Relaxed crystal structures

VIr8 (I4/mmm), relaxed in r2SCAN+rVV10:
{"group": "I4/mmm", "cell": {"a": 8.108, "c": 3.817}, "sites": [["V", "2a", 0, 0, 0], ["Ir", "8h", 0.3375, 0.3375, 0], ["Ir", "8i", 0.3303, 0, 0]]}

Hf3Pd5 (P4/mmm), relaxed in r2SCAN+rVV10:
{"group": "P4/mmm", "cell": {"a": 3.409, "c": 11.656}, "sites": [["Hf", "1a", 0, 0, 0], ["Hf", "2h", 0.5, 0.5, 0.3605], ["Pd", "1b", 0, 0, 0.5], ["Pd", "2g", 0, 0, 0.2528], ["Pd", "2h", 0.5, 0.5, 0.1204]]}

Hg2Tl7 (C2/m), relaxed in r2SCAN+rVV10:
{"group": "C2/m", "cell": {"a": 11.542, "b": 5.472, "c": 9.794, "beta": 124.28}, "sites": [["Tl", "2a", 0, 0, 0], ["Tl", "4i", 0.3426, 0, 0.0607], ["Hg", "4i", 0.6696, 0, 0.2714], ["Tl", "4i", -0.0089, 0, 0.3279], ["Tl", "4i", 0.3274, 0, 0.403]]}
